Relaxed structures from a DFT study of SnCl4 adsorbed on amorphous SiO2 with 4.1 OH per nm²

They can include metastable forms and reference structures, such as a clean host or a free molecule. Learned potentials proposed many of the starting structures, and made any amorphous part.

A slab (Cl4H12O60Si29Sn), relaxed in r2SCAN+rVV10 with the first 34 atoms held:
106
Lattice="12.0481 0 0 -0.1842 12.0409 0 0 0 32" pbc="T T F"
H 6.495 8.504 5
H 1.397 2.37 5.221
H 5.891 4.253 5.189
H 11.44 11.547 5.236
O 0.269 11.591 5.618
O 0.771 2.226 5.933
O 8.161 3.645 6.092
H 10.633 4.226 6.212
Si 6.606 3.958 6.436
Si 6.571 8.685 6.449
Si 0.771 0.764 6.654
O 7.192 10.182 6.744
H 2.94 4.14 6.884
Si 9.444 3.98 7.027
O 5.941 2.668 7.147
O 7.549 7.546 7.092
O 5.076 8.57 7.086
O 2.237 0.405 7.21
O 6.488 5.182 7.481
O 9.145 0.083 7.704
O 11.695 0.874 7.784
O 9.067 5.368 7.81
O 3.884 10.753 7.875
O 9.703 2.679 7.951
Si 7.654 6.183 7.968
Si 7.948 10.878 8
Si 3.326 0.06 8.346
Si 10.2 1.178 8.301
Si 4.285 9.267 8.312
O 8.806 9.659 8.647
O 2.967 8.441 8.835
O 6.863 11.426 9.101
O 5.329 9.28 9.562
O 2.308 11.819 9.685
Si 3.026 4.3 8.33
O 3.034 5.897 8.451
O 4.47 1.163 8.657
Si 5.365 2.51 8.663
O 4.394 3.747 8.991
O 1.819 3.61 9.164
O 7.321 6.421 9.535
Si 2.854 7.018 9.569
O 6.544 2.597 9.782
O 10.353 1.096 9.903
Si 9.197 9.473 10.216
O 1.408 6.771 10.264
O 11.739 3.281 10.538
O 10.671 10.019 10.52
O 4.135 7.03 10.578
O 9.046 3.182 10.743
Si 1.307 3.322 10.676
O 9.005 7.958 10.714
Si 7.105 11.486 10.702
Si 10.46 2.374 10.905
Si 4.962 8.402 10.914
Si 7.622 2.428 10.98
Si 7.659 7.08 10.964
Si 2.01 0.288 11.143
O 7.97 0.851 11.065
O 8.166 10.347 11.104
O 1.959 1.923 11.217
O 0.328 11.807 11.389
O 6.409 7.989 11.495
O 1.687 4.581 11.66
Si 1.176 6.135 11.746
O 5.853 11.306 11.707
Si 11.391 10.623 11.837
O 3.973 9.257 11.857
O 7.95 6.035 12.156
O 2.769 11.625 12.262
O 10.711 1.869 12.408
O 11.713 6.151 12.352
O 0.175 9.367 12.426
O 7.122 2.787 12.471
O 1.944 7.223 12.688
O 10.301 11.299 12.863
Si 3.371 10.282 12.958
Cl 4.838 4.896 13.274
Si 1.153 8.484 13.379
H 8.002 10.332 13.392
Si 5.961 11.26 13.356
Si 10.285 0.761 13.503
Si 8.257 6.4 13.72
Si 7.326 1.917 13.843
O 9.707 7.146 13.764
O 7.148 10.254 13.835
O 6.262 0.718 13.897
O 8.778 1.171 13.943
Si 11.213 6.6 13.853
O 2.28 9.515 13.885
O 4.58 10.685 13.937
H 7.017 8.237 14.183
O 7.124 7.302 14.407
O 0.153 7.761 14.438
O 8.412 5.013 14.572
O 11.272 0.776 14.781
H 9.308 4.889 14.927
O 11.164 5.312 14.856
H 7.44 3.751 15.038
O 6.963 2.889 15.083
H -0.045 4.979 15.197
Sn 4.308 4.167 15.384
H 11.158 1.448 15.455
Cl 3.699 1.961 15.5
Cl 2.276 5.284 15.788
Cl 5.625 4.975 17.075

A slab (Cl4H12O60Si29Sn), relaxed in r2SCAN+rVV10 with the first 34 atoms held:
106
Lattice="12.0481 0 0 -0.1842 12.0409 0 0 0 32" pbc="T T F"
H 6.495 8.504 5
H 1.397 2.37 5.221
H 5.891 4.253 5.189
H 11.44 11.547 5.236
O 0.269 11.591 5.618
O 0.771 2.226 5.933
O 8.161 3.645 6.092
H 10.633 4.226 6.212
Si 6.606 3.958 6.436
Si 6.571 8.685 6.449
Si 0.771 0.764 6.654
O 7.192 10.182 6.744
H 2.94 4.14 6.884
Si 9.444 3.98 7.027
O 5.941 2.668 7.147
O 7.549 7.546 7.092
O 5.076 8.57 7.086
O 2.237 0.405 7.21
O 6.488 5.182 7.481
O 9.145 0.083 7.704
O 11.695 0.874 7.784
O 9.067 5.368 7.81
O 3.884 10.753 7.875
O 9.703 2.679 7.951
Si 7.654 6.183 7.968
Si 7.948 10.878 8
Si 3.326 0.06 8.346
Si 10.2 1.178 8.301
Si 4.285 9.267 8.312
O 8.806 9.659 8.647
O 2.967 8.441 8.835
O 6.863 11.426 9.101
O 5.329 9.28 9.562
O 2.308 11.819 9.685
Si 3.01 4.296 8.332
O 3.006 5.892 8.463
O 4.473 1.165 8.661
Si 5.364 2.518 8.668
O 4.382 3.749 8.986
O 1.805 3.594 9.16
O 7.313 6.423 9.532
Si 2.85 7.021 9.576
O 6.527 2.633 9.812
O 10.338 1.082 9.902
Si 9.204 9.47 10.212
O 1.41 6.792 10.289
O 10.696 9.979 10.486
O 11.731 3.255 10.556
O 4.137 7.03 10.577
Si 1.298 3.307 10.676
O 8.996 7.959 10.714
Si 7.107 11.482 10.705
O 9.05 3.173 10.766
Si 10.454 2.344 10.922
Si 4.958 8.405 10.913
Si 7.613 2.444 11.003
Si 7.648 7.086 10.96
Si 2.013 0.282 11.142
O 7.934 0.865 11.062
O 8.197 10.372 11.099
O 1.958 1.915 11.22
O 0.335 11.785 11.362
O 6.406 8.003 11.494
O 1.68 4.572 11.65
O 5.865 11.283 11.72
Si 1.172 6.122 11.753
Si 11.44 10.564 11.796
O 3.961 9.254 11.852
O 7.923 6.034 12.15
O 11.7 6.161 12.34
O 0.255 9.31 12.339
O 2.765 11.621 12.268
O 10.708 1.804 12.412
O 7.168 2.792 12.529
O 1.959 7.162 12.736
O 10.374 11.201 12.86
Si 3.368 10.277 12.96
Si 1.178 8.459 13.37
Si 5.951 11.265 13.371
Si 10.326 0.658 13.488
H 8.03 10.437 13.59
Si 8.24 6.428 13.706
O 9.691 7.171 13.724
O 8.766 0.936 13.837
Si 7.406 1.822 13.827
Si 11.197 6.627 13.832
O 6.22 0.745 13.883
O 2.287 9.498 13.891
O 7.128 10.266 13.884
O 4.572 10.68 13.94
H 7.018 8.276 14.179
O 7.107 7.333 14.382
O 0.136 7.787 14.423
O 8.386 5.043 14.565
O 11.252 0.724 14.798
O 11.177 5.335 14.826
H 7.59 3.735 14.94
H 9.272 4.904 14.945
O 7.339 2.786 15.145
H 11.024 1.361 15.485
H 11.773 5.297 15.576
Cl 9.95 3.051 16.768
Cl 7.191 0.269 16.955
Sn 7.775 2.444 17.465
Cl 6.278 4.195 17.583
Cl 8.257 2.187 19.729

A slab (Cl4H12O60Si29Sn), relaxed in r2SCAN+rVV10 with the first 34 atoms held:
106
Lattice="12.0481 0 0 -0.1842 12.0409 0 0 0 32" pbc="T T F"
H 6.495 8.504 5
H 1.397 2.37 5.221
H 5.891 4.253 5.189
H 11.44 11.547 5.236
O 0.269 11.591 5.618
O 0.771 2.226 5.933
O 8.161 3.645 6.092
H 10.633 4.226 6.212
Si 6.606 3.958 6.436
Si 6.571 8.685 6.449
Si 0.771 0.764 6.654
O 7.192 10.182 6.744
H 2.94 4.14 6.884
Si 9.444 3.98 7.027
O 5.941 2.668 7.147
O 7.549 7.546 7.092
O 5.076 8.57 7.086
O 2.237 0.405 7.21
O 6.488 5.182 7.481
O 9.145 0.083 7.704
O 11.695 0.874 7.784
O 9.067 5.368 7.81
O 3.884 10.753 7.875
O 9.703 2.679 7.951
Si 7.654 6.183 7.968
Si 7.948 10.878 8
Si 3.326 0.06 8.346
Si 10.2 1.178 8.301
Si 4.285 9.267 8.312
O 8.806 9.659 8.647
O 2.967 8.441 8.835
O 6.863 11.426 9.101
O 5.329 9.28 9.562
O 2.308 11.819 9.685
Si 3.027 4.3 8.329
O 3.033 5.897 8.449
O 4.469 1.164 8.658
Si 5.366 2.511 8.664
O 4.395 3.749 8.99
O 1.82 3.609 9.162
O 7.321 6.421 9.535
Si 2.854 7.017 9.568
O 6.541 2.6 9.788
O 10.356 1.099 9.903
Si 9.195 9.474 10.217
O 1.408 6.77 10.264
O 11.739 3.288 10.531
O 10.667 10.023 10.523
O 4.135 7.029 10.577
O 9.045 3.185 10.742
Si 1.306 3.322 10.673
O 9.005 7.959 10.714
Si 7.104 11.488 10.702
Si 10.46 2.381 10.9
Si 4.962 8.401 10.913
Si 7.622 2.428 10.983
Si 7.659 7.08 10.965
Si 2.009 0.288 11.142
O 7.974 0.851 11.053
O 8.163 10.348 11.106
O 1.955 1.923 11.215
O 0.327 11.806 11.388
O 6.408 7.99 11.495
O 1.689 4.579 11.659
Si 1.177 6.132 11.745
O 5.853 11.313 11.708
Si 11.394 10.62 11.839
O 3.971 9.256 11.855
O 7.95 6.037 12.158
O 2.766 11.624 12.263
O 10.718 1.878 12.402
O 11.715 6.149 12.353
O 0.178 9.363 12.422
O 7.132 2.775 12.48
O 1.947 7.22 12.687
O 10.315 11.292 12.883
Si 3.369 10.28 12.957
Cl 4.849 4.898 13.255
Si 1.154 8.478 13.376
H 7.992 10.333 13.374
Si 5.957 11.263 13.358
Si 10.299 0.774 13.494
Si 8.256 6.405 13.723
Si 7.339 1.899 13.849
O 9.705 7.155 13.761
O 7.145 10.255 13.832
O 6.251 0.718 13.907
O 8.77 1.107 13.91
Si 11.208 6.598 13.851
O 2.276 9.514 13.885
O 4.576 10.682 13.936
H 7.016 8.246 14.171
O 7.122 7.313 14.404
O 0.15 7.76 14.435
O 8.406 5.025 14.58
O 11.303 0.989 14.744
O 11.133 5.312 14.849
H 9.312 4.878 14.904
H 7.473 3.733 15.046
O 7.017 2.863 15.1
H 11.947 4.872 15.121
Sn 4.267 4.211 15.365
H 11.268 0.391 15.491
Cl 3.683 1.998 15.481
Cl 2.247 5.338 15.746
Cl 5.609 4.997 17.045

A slab (Cl4H12O60Si29Sn), relaxed in r2SCAN+rVV10 with the first 34 atoms held:
106
Lattice="12.0481 0 0 -0.1842 12.0409 0 0 0 32" pbc="T T F"
H 6.495 8.504 5
H 1.397 2.37 5.221
H 5.891 4.253 5.189
H 11.44 11.547 5.236
O 0.269 11.591 5.618
O 0.771 2.226 5.933
O 8.161 3.645 6.092
H 10.633 4.226 6.212
Si 6.606 3.958 6.436
Si 6.571 8.685 6.449
Si 0.771 0.764 6.654
O 7.192 10.182 6.744
H 2.94 4.14 6.884
Si 9.444 3.98 7.027
O 5.941 2.668 7.147
O 7.549 7.546 7.092
O 5.076 8.57 7.086
O 2.237 0.405 7.21
O 6.488 5.182 7.481
O 9.145 0.083 7.704
O 11.695 0.874 7.784
O 9.067 5.368 7.81
O 3.884 10.753 7.875
O 9.703 2.679 7.951
Si 7.654 6.183 7.968
Si 7.948 10.878 8
Si 3.326 0.06 8.346
Si 10.2 1.178 8.301
Si 4.285 9.267 8.312
O 8.806 9.659 8.647
O 2.967 8.441 8.835
O 6.863 11.426 9.101
O 5.329 9.28 9.562
O 2.308 11.819 9.685
Si 3.028 4.301 8.329
O 3.035 5.897 8.449
O 4.469 1.164 8.658
Si 5.367 2.51 8.664
O 4.396 3.748 8.99
O 1.822 3.61 9.163
O 7.322 6.42 9.535
Si 2.855 7.017 9.568
O 6.542 2.598 9.788
O 10.357 1.099 9.903
Si 9.195 9.473 10.217
O 1.409 6.767 10.264
O 11.74 3.288 10.53
O 10.668 10.022 10.521
O 4.136 7.029 10.577
O 9.046 3.184 10.742
Si 1.307 3.322 10.674
O 9.006 7.958 10.713
Si 7.105 11.487 10.702
Si 10.462 2.381 10.899
Si 4.963 8.4 10.913
Si 7.624 2.426 10.983
Si 7.66 7.08 10.965
Si 2.009 0.288 11.142
O 7.976 0.85 11.054
O 8.163 10.346 11.105
O 1.955 1.922 11.215
O 0.328 11.804 11.389
O 6.409 7.989 11.494
O 1.689 4.579 11.66
Si 1.178 6.131 11.745
O 5.854 11.312 11.709
Si 11.393 10.619 11.838
O 3.973 9.256 11.856
O 7.952 6.038 12.158
O 2.768 11.624 12.262
O 10.722 1.878 12.401
O 11.716 6.149 12.354
O 0.176 9.362 12.423
O 7.136 2.773 12.481
O 1.948 7.22 12.686
O 10.313 11.292 12.879
Si 3.371 10.281 12.957
Cl 4.854 4.902 13.257
Si 1.154 8.478 13.376
H 7.995 10.332 13.38
Si 5.959 11.261 13.358
Si 10.304 0.773 13.493
Si 8.256 6.407 13.724
O 9.707 7.156 13.762
O 7.146 10.25 13.831
O 6.261 0.714 13.909
O 8.779 1.114 13.917
Si 7.344 1.899 13.851
Si 11.209 6.597 13.852
O 2.277 9.515 13.884
O 4.577 10.683 13.937
H 7.017 8.249 14.168
O 7.123 7.316 14.402
O 0.152 7.758 14.435
O 8.404 5.028 14.584
O 11.318 0.979 14.736
H 9.31 4.88 14.907
O 11.133 5.312 14.851
H 7.473 3.735 15.046
O 7.017 2.864 15.099
H 11.945 4.868 15.119
Sn 4.271 4.208 15.364
H 11.285 0.38 15.483
Cl 3.687 1.995 15.469
Cl 2.248 5.331 15.742
Cl 5.607 4.991 17.05
